Relaxed structures from a DFT study of the aqueous equilibrium [Si(C3H2O4)(C3H3O4)(OH)(H2O)2] ⇌ [Si(C3H2O4)2(OH)(H2O)]⁻ + H2O + H⁺; ligand, in any protonation state: malonate

They can include metastable forms and fragments. Learned potentials proposed many of the starting structures.

A dissolved species (6 C, 8 H, 10 O and 1 Si atoms, singlet), relaxed in B3LYP-D4 in a continuum of water:
25
pbc="F F F"
Si 0.635 -0.189 -0.276
O -0.02 1.345 0.218
C -0.383 1.726 1.427
O -0.902 2.814 1.614
C -0.154 0.748 2.561
C 1.073 -0.13 2.443
O 1.408 -0.539 1.229
O 1.72 -0.474 3.415
H -1.026 0.069 2.571
H -0.139 1.281 3.518
O -0.787 -1.106 0.133
C -1.988 -1.031 -0.403
O -2.911 -1.706 0.022
C -2.179 -0.051 -1.543
C -0.997 0.126 -2.471
O 0.21 0.06 -1.932
O -1.135 0.342 -3.662
H -2.364 0.935 -1.079
H -3.07 -0.317 -2.121
O 1.445 -1.789 -0.855
O 2.235 0.69 -0.745
H 3.049 0.481 -0.252
H 1.658 -1.9 -1.799
H 2.164 -2.177 -0.323
H 2.457 0.793 -1.688

A dissolved species (6 C, 10 H, 11 O and 1 Si atoms, singlet), relaxed in B3LYP-D4 in a continuum of water:
28
pbc="F F F"
Si -0.922 -0.262 -0.069
O 2.526 1.476 0.17
C 2.86 1.339 1.339
O 4.122 1.396 1.73
C 1.915 1.105 2.499
C 0.485 1.037 2.029
O 0.237 0.026 1.249
O -0.35 1.895 2.334
H 2.052 1.91 3.234
H 2.197 0.153 2.977
O 0.224 -1.381 -0.772
C 0.005 -2.285 -1.699
O 0.892 -3.043 -2.064
C -1.392 -2.37 -2.28
C -2.129 -1.056 -2.432
O -1.922 -0.138 -1.513
O -2.901 -0.858 -3.359
H -1.366 -2.897 -3.24
H -1.986 -2.982 -1.577
O -2.024 1.074 0.622
O 0.073 1.172 -0.899
O -1.777 -1.475 0.722
H -2.607 -1.198 1.132
H 4.708 1.557 0.964
H -2.42 1.704 -0.006
H -1.564 1.587 1.37
H 1.016 1.288 -0.593
H 0.046 1.228 -1.869

A dissolved species (6 C, 10 H, 11 O and 1 Si atoms, singlet), relaxed in B3LYP-D4 in a continuum of water:
28
pbc="F F F"
Si -0.601 0.492 0.446
O 3.127 0.444 1.037
C 3.31 0.245 2.232
O 4.541 0.372 2.7
C 2.238 -0.125 3.233
C 0.956 -0.623 2.587
O 0.293 0.325 1.966
O 0.607 -1.789 2.674
H 2.636 -0.881 3.924
H 2.023 0.788 3.814
O -1.339 0.815 -1.195
C -0.925 0.504 -2.381
O 0.275 0.42 -2.689
C -2.02 0.22 -3.378
C -2.833 -0.994 -2.978
O -2.673 -1.647 -1.961
O -3.759 -1.287 -3.884
H -1.606 0.058 -4.383
H -2.705 1.082 -3.428
O -1.418 1.811 0.997
O 0.955 0.729 -0.309
O -1.215 -1.031 0.457
H 4.606 0.179 3.654
H -4.262 -2.076 -3.602
H -1.273 2.018 1.932
H 1.825 0.588 0.198
H 0.977 0.637 -1.331
H -1.741 -1.274 -0.332

A dissolved species (6 C, 8 H, 10 O and 1 Si atoms, singlet), relaxed in B3LYP-D4 in a continuum of water:
25
pbc="F F F"
Si 0.101 0.76 0.87
O -1.132 1.004 -0.212
C -1.21 0.715 -1.527
O -0.888 -0.359 -1.977
C -1.726 1.872 -2.343
C -0.721 3.003 -2.415
O 0.368 3.016 -1.865
O -1.16 3.999 -3.171
H -2.649 2.266 -1.888
H -1.961 1.542 -3.365
O 1.717 -2.505 3.191
C 1.684 -3.249 2.231
O 2.546 -4.246 2.044
C 0.649 -3.189 1.129
C -0.16 -1.919 1.166
O 0.582 -0.829 0.904
O -1.35 -1.861 1.385
H -0.02 -4.055 1.241
H 1.154 -3.272 0.154
O 1.367 1.615 0.349
O -0.417 1.102 2.356
H 1.207 2.158 -0.455
H -0.659 2.007 2.611
H 3.172 -4.288 2.794
H -0.492 4.713 -3.209

A dissolved species (6 C, 10 H, 11 O and 1 Si atoms, singlet), relaxed in B3LYP-D4 in a continuum of water:
28
pbc="F F F"
Si -0.341 1.427 -0.513
O 0.234 -4.1 -1.3
C -0.54 -3.979 -0.233
O -0.991 -4.965 0.324
C -0.833 -2.584 0.292
C -0.382 -1.399 -0.524
O -0.801 -0.26 -0.088
O 0.351 -1.528 -1.524
H -0.35 -2.497 1.282
H -1.912 -2.499 0.485
O 1.348 1.111 -0.153
C 1.917 0.813 0.998
O 3.119 0.614 1.069
C 1.018 0.697 2.209
C -0.157 1.651 2.25
O -0.717 1.971 1.104
O -0.585 2.093 3.306
H 1.61 0.792 3.126
H 0.595 -0.324 2.191
O -1.84 1.863 -1.128
O 0.29 3.177 -0.944
O 0.136 0.923 -2.244
H -0.231 3.69 -1.587
H -0.571 1.049 -2.903
H 0.483 -3.192 -1.631
H 1.236 3.305 -1.14
H -2.471 2.204 -0.48
H 0.383 -0.054 -2.246

A dissolved species (6 C, 8 H, 10 O and 1 Si atoms, singlet), relaxed in B3LYP-D4 in a continuum of water:
25
pbc="F F F"
Si -0.705 0.716 0.23
O -0.287 -0.623 1.3
C 0.853 -1.189 1.598
O 0.916 -2.203 2.274
C 2.123 -0.552 1.051
C 2.038 0.92 0.845
O 0.984 1.51 0.528
O 3.139 1.582 1.002
H 2.984 -0.802 1.682
H 2.305 -0.996 0.054
O -2.273 0.065 -0.149
C -2.591 -1.044 -0.778
O -3.759 -1.374 -0.923
C -1.456 -1.907 -1.289
C -0.244 -1.153 -1.791
O 0.078 -0.043 -1.161
O 0.428 -1.564 -2.725
H -1.822 -2.591 -2.062
H -1.114 -2.519 -0.434
O -0.979 2.139 -1.012
O -1.376 1.7 1.411
H -1.09 3.033 -0.644
H 3.017 2.537 0.817
H -0.75 2.165 1.982
H -0.418 2.194 -1.805

A dissolved species with 12 outer waters (6 C, 32 H, 22 O and 1 Si atoms, singlet), relaxed in B3LYP-D4 in a continuum of water:
61
pbc="F F F"
Si 0.535 -0.644 -1.232
O -0.31 -0.278 -2.618
C -0.051 -0.585 -3.902
O 0.618 -1.539 -4.227
C -0.714 0.373 -4.864
C -0.785 1.776 -4.293
O 0.22 2.449 -4.089
O -2.003 2.191 -4.037
H -1.724 -0.014 -5.071
H -0.141 0.381 -5.801
O 1.114 -3.218 1.846
C 0.649 -4.235 1.35
O 0.952 -5.45 1.751
C -0.363 -4.243 0.219
C -0.693 -2.872 -0.299
O 0.363 -2.245 -0.833
O -1.795 -2.363 -0.265
H -1.28 -4.739 0.568
H 0.052 -4.845 -0.606
O 2.121 -0.457 -1.469
O -0.09 0.276 -0.068
H 2.366 0.474 -1.771
H 0.249 1.247 0.005
H 1.619 -5.434 2.517
H -2.011 3.116 -3.594
O 0.737 2.691 0.021
H 1.06 2.85 0.953
H -0.106 3.197 -0.064
O -2.905 -2.024 2.345
H -3.768 -1.583 2.326
H -2.721 -2.255 1.413
O 2.821 0.626 3.109
H 3.722 0.808 3.413
H 2.925 -0.035 2.38
O -2.76 1.188 0.073
H -3.114 0.977 0.95
H -1.892 0.736 0.04
O 3.114 -1.29 1.164
H 2.437 -1.974 1.333
H 2.951 -0.988 0.25
O -1.805 3.718 -0.233
H -2.249 2.845 -0.068
H -2.137 4.322 0.449
O -2.092 4.471 -2.826
H -2.955 4.897 -2.944
H -2.034 4.251 -1.86
O 2.321 2.075 -2.181
H 1.842 2.466 -1.415
H 1.699 2.18 -2.93
O 1.422 2.947 2.6
H 0.502 2.76 2.902
H 1.925 2.117 2.785
O -0.713 -0.321 2.635
H -0.434 -0.214 1.704
H -1.512 -0.893 2.585
O -1.246 2.301 3.141
H -1.687 2.628 2.341
H -1.127 1.329 2.977
O 2.648 -5.543 3.741
H 2.672 -4.71 4.239
H 3.56 -5.673 3.435

A dissolved species with 12 outer waters (6 C, 34 H, 23 O and 1 Si atoms, singlet), relaxed in B3LYP-D4 in a continuum of water:
64
pbc="F F F"
Si -1.014 -1.506 0.182
O 2.372 0.268 0.835
C 2.734 0.027 1.99
O 3.865 0.431 2.493
C 1.89 -0.785 2.956
C 0.451 -0.761 2.501
O 0.184 -1.562 1.523
O -0.364 0.037 2.99
H 1.996 -0.377 3.969
H 2.277 -1.816 2.942
O 0.077 -2.602 -0.709
C -0.181 -3.308 -1.771
O 0.707 -3.933 -2.352
C -1.61 -3.339 -2.273
C -2.317 -2.003 -2.224
O -2.049 -1.214 -1.225
O -3.128 -1.674 -3.09
H -1.649 -3.751 -3.287
H -2.171 -4.014 -1.603
O -2.032 -0.252 1.025
O 0.018 -0.109 -0.467
O -1.912 -2.798 0.813
H -2.856 -2.591 0.978
H 4.415 1.016 1.846
H -2.32 0.603 0.474
H -1.622 0.032 1.888
H 0.886 0.012 -0.004
H 0.226 -0.11 -1.489
O -2.79 1.752 -0.263
H -3.256 1.444 -1.083
H -2.034 2.31 -0.574
O 2.672 -1.925 -2.795
H 2.138 -2.73 -2.627
H 3.154 -2.111 -3.614
O 3.069 2.555 -0.57
H 2.46 3.146 -0.067
H 2.842 1.669 -0.212
O 1.1 3.89 0.85
H 0.957 3.435 1.721
H 1.181 4.833 1.06
O -4.527 -1.859 1.17
H -4.982 -2.079 1.997
H -4.117 -0.993 1.336
O -4.064 0.904 -2.532
H -5.027 0.856 -2.435
H -3.781 -0.018 -2.739
O 0.623 -0.079 -2.911
H 1.404 -0.682 -2.956
H 0.974 0.847 -2.989
O 5.262 1.958 0.958
H 5.629 2.69 1.479
H 4.584 2.366 0.363
O 1.383 2.527 -2.825
H 0.589 2.844 -2.338
H 2.081 2.539 -2.132
O 0.778 2.626 3.242
H 0.273 3.155 3.876
H 0.331 1.754 3.225
O -1.015 -4.083 3.054
H -1.504 -4.919 3.074
H -1.333 -3.627 2.236
O -0.714 3.338 -1.122
H -1.101 4.183 -1.398
H -0.108 3.566 -0.371

A dissolved species (6 C, 7 H, 10 O and 1 Si atoms, charge -1, singlet), relaxed in B3LYP-D4 in a continuum of water:
24
pbc="F F F"
Si 0.844 -0.221 -1.115
O 0.822 -1.466 0.063
C 1.825 -1.969 0.773
O 1.635 -2.892 1.544
C 3.175 -1.313 0.597
C 3.513 -0.966 -0.842
O 2.521 -0.593 -1.605
O 4.665 -1.03 -1.257
H 3.96 -1.937 1.036
H 3.144 -0.359 1.156
O -5.069 1.278 1.297
C -3.873 1.458 1.136
O -3.249 2.453 1.745
C -3.058 0.548 0.233
C -1.576 0.822 0.086
O -0.958 0.002 -0.686
O -1.029 1.776 0.673
H -3.186 -0.487 0.59
H -3.515 0.57 -0.77
O 0.374 -0.6 -2.649
O 1.292 1.273 -0.592
H -2.279 2.429 1.484
H -0.577 -0.518 -2.813
H 0.596 1.742 -0.084

A dissolved species (6 C, 7 H, 10 O and 1 Si atoms, charge -1, singlet), relaxed in B3LYP-D4 in a continuum of water:
24
pbc="F F F"
Si -0.623 -0.238 -0.774
O -2.031 0.303 0.155
C -2.092 1.19 1.113
O -3.143 1.415 1.705
C -0.818 1.921 1.484
C 0.148 2.194 0.349
O 0.236 1.298 -0.601
O 0.839 3.207 0.335
H -1.062 2.856 2
H -0.283 1.276 2.204
O 0.04 -0.894 0.754
C 1.282 -1.114 1.103
O 1.565 -1.517 2.226
C 2.356 -0.825 0.077
C 1.971 -1.136 -1.354
O 0.728 -0.925 -1.703
O 2.797 -1.554 -2.159
H 2.557 0.26 0.123
H 3.282 -1.347 0.341
O -1.442 0.14 -2.204
O -1.468 -1.988 -0.851
H -0.938 -0.053 -3.006
H -1.571 -2.468 -0.011
H -2.328 -2.002 -1.306

A dissolved species (6 C, 5 H, 9 O and 1 Si atoms, charge -1, singlet), relaxed in B3LYP-D4 in a continuum of water:
21
pbc="F F F"
Si 0.246 -0.036 -0.685
O 0.273 1.73 -0.857
C 1.018 2.611 -0.24
O 1.026 3.791 -0.564
C 1.884 2.096 0.895
C 1.264 0.967 1.68
O 0.641 0.026 0.97
O 1.343 0.873 2.888
H 2.166 2.915 1.564
H 2.809 1.698 0.436
O -1.411 0.067 -1.047
C -2.422 -0.756 -0.772
O -3.525 -0.549 -1.235
C -2.12 -1.903 0.161
C -0.794 -2.585 -0.115
O 0.18 -1.817 -0.533
O -0.644 -3.788 0.051
H -2.056 -1.48 1.181
H -2.938 -2.631 0.148
O 1.399 -0.162 -1.851
H 1.66 -1.068 -2.075

A dissolved species (6 C, 9 H, 11 O and 1 Si atoms, charge -1, singlet), relaxed in B3LYP-D4 in a continuum of water:
27
pbc="F F F"
Si -0.126 -0.413 0.053
O 3.664 -0.172 -0.789
C 3.901 -1.013 -1.639
O 5.141 -1.381 -1.955
C 2.869 -1.755 -2.458
C 1.464 -1.248 -2.205
O 1.045 -1.431 -0.996
O 0.808 -0.701 -3.101
H 3.135 -1.674 -3.521
H 2.932 -2.821 -2.179
O -1.2 0.647 1.121
C -2.007 0.393 2.096
O -2.196 -0.729 2.587
C -2.743 1.61 2.625
C -3.771 2.121 1.642
O -4.215 3.337 1.967
O -4.181 1.502 0.679
H -3.27 1.362 3.558
H -2.027 2.416 2.844
O -1.019 0.1 -1.247
O 1.166 0.504 0.562
O -0.509 -1.823 0.827
H -0.606 -0.139 -2.105
H 5.783 -0.887 -1.409
H 2.014 0.264 0.142
H -4.906 3.616 1.335
H -1.146 -1.686 1.565

A dissolved species with 12 outer waters (6 C, 31 H, 22 O and 1 Si atoms, charge -1, singlet), relaxed in B3LYP-D4 in a continuum of water:
60
pbc="F F F"
Si 1.054 -1.112 1.082
O 1.087 -2.664 1.789
C 2.103 -3.413 2.207
O 1.908 -4.537 2.628
C 3.477 -2.783 2.168
C 3.728 -1.944 0.935
O 2.719 -1.3 0.442
O 4.848 -1.874 0.423
H 4.249 -3.551 2.282
H 3.546 -2.102 3.037
O -5.039 0.552 1.578
C -3.862 0.758 1.829
O -3.386 1.993 1.877
C -2.901 -0.378 2.12
C -1.43 -0.066 1.958
O -0.68 -1.076 1.696
O -1.004 1.095 2.116
H -3.054 -0.659 3.179
H -3.183 -1.25 1.519
O 0.539 -0.92 -0.47
O 1.548 0.168 2.005
H -2.395 1.944 2.047
H -0.426 -0.708 -0.645
H 0.816 0.746 2.302
O 1.196 1.783 -1.301
H 2.178 1.908 -1.276
H 1.055 0.849 -1.055
O 7.054 -3.172 1.544
H 6.281 -2.716 1.143
H 7.811 -2.885 1.011
O -1.258 2.368 -2.251
H -1.271 2.373 -3.219
H -0.307 2.288 -1.99
O -5.524 1.293 -1.164
H -4.817 1.988 -1.173
H -5.605 1.072 -0.216
O -4.262 -1.04 -1.907
H -4.298 -1.157 -2.868
H -4.769 -0.21 -1.727
O 3.971 1.443 1.651
H 3.958 2.236 2.207
H 3.103 1.004 1.809
O 2.048 -1.471 -2.727
H 1.5 -1.285 -1.929
H 1.631 -0.964 -3.439
O 4.598 -0.542 -2.083
H 3.707 -0.868 -2.355
H 4.763 -0.999 -1.231
O -1.877 -0.05 -0.96
H -1.744 0.771 -1.481
H -2.682 -0.479 -1.333
O 3.917 1.959 -1.083
H 4.203 1.097 -1.472
H 3.983 1.82 -0.109
O -3.548 3.179 -0.881
H -3.405 2.957 0.055
H -2.711 2.929 -1.333
O -7.882 2.226 -2.27
H -7.047 1.879 -1.873
H -8.211 1.5 -2.821

A dissolved species with 12 outer waters (6 C, 31 H, 22 O and 1 Si atoms, charge -1, singlet), relaxed in B3LYP-D4 in a continuum of water:
60
pbc="F F F"
Si -0.12 -0.028 -0.866
O -1.606 0.071 0.114
C -1.849 0.687 1.22
O -2.935 0.54 1.798
C -0.772 1.562 1.815
C 0.187 2.197 0.831
O 0.453 1.571 -0.274
O 0.727 3.273 1.102
H -1.221 2.331 2.454
H -0.165 0.91 2.469
O 0.657 -0.82 0.55
C 1.895 -0.821 0.932
O 2.221 -1.302 2.022
C 2.924 -0.186 0.028
C 2.612 -0.226 -1.451
O 1.366 -0.195 -1.823
O 3.523 -0.265 -2.279
H 2.975 0.88 0.311
H 3.913 -0.617 0.217
O -0.967 0.633 -2.178
O -0.636 -1.725 -1.335
H -0.477 0.779 -3.023
H -0.693 -2.436 -0.581
H -1.536 -1.716 -1.775
O -3.643 -3.658 0.574
H -3.974 -2.738 0.433
H -3.978 -3.915 1.446
O 0.206 1.155 -4.578
H 1.087 0.726 -4.722
H -0.355 0.828 -5.298
O -4.434 -1.075 0.062
H -5.378 -0.871 0.14
H -3.973 -0.478 0.7
O -0.039 -2.775 2.939
H 0.719 -2.19 2.724
H -0.746 -2.187 3.29
O -0.911 -3.522 0.446
H -0.592 -3.248 1.345
H -1.894 -3.601 0.531
O 4.842 2.353 1.633
H 4.255 2.827 0.992
H 5.36 3.051 2.062
O -3.042 -1.23 -2.385
H -2.59 -0.367 -2.489
H -3.59 -1.131 -1.573
O -2.429 2.859 -1.545
H -1.916 2.05 -1.788
H -3.344 2.647 -1.779
O 3.398 0.914 3.541
H 3.071 0.122 3.078
H 3.893 1.418 2.855
O 2.698 0.044 -4.892
H 2.657 -0.837 -5.294
H 3.003 -0.114 -3.965
O 3.162 3.573 -0.167
H 3.345 4.518 -0.28
H 2.258 3.531 0.228
O -2.164 -1.255 3.957
H -2.879 -1.859 4.209
H -2.561 -0.66 3.292
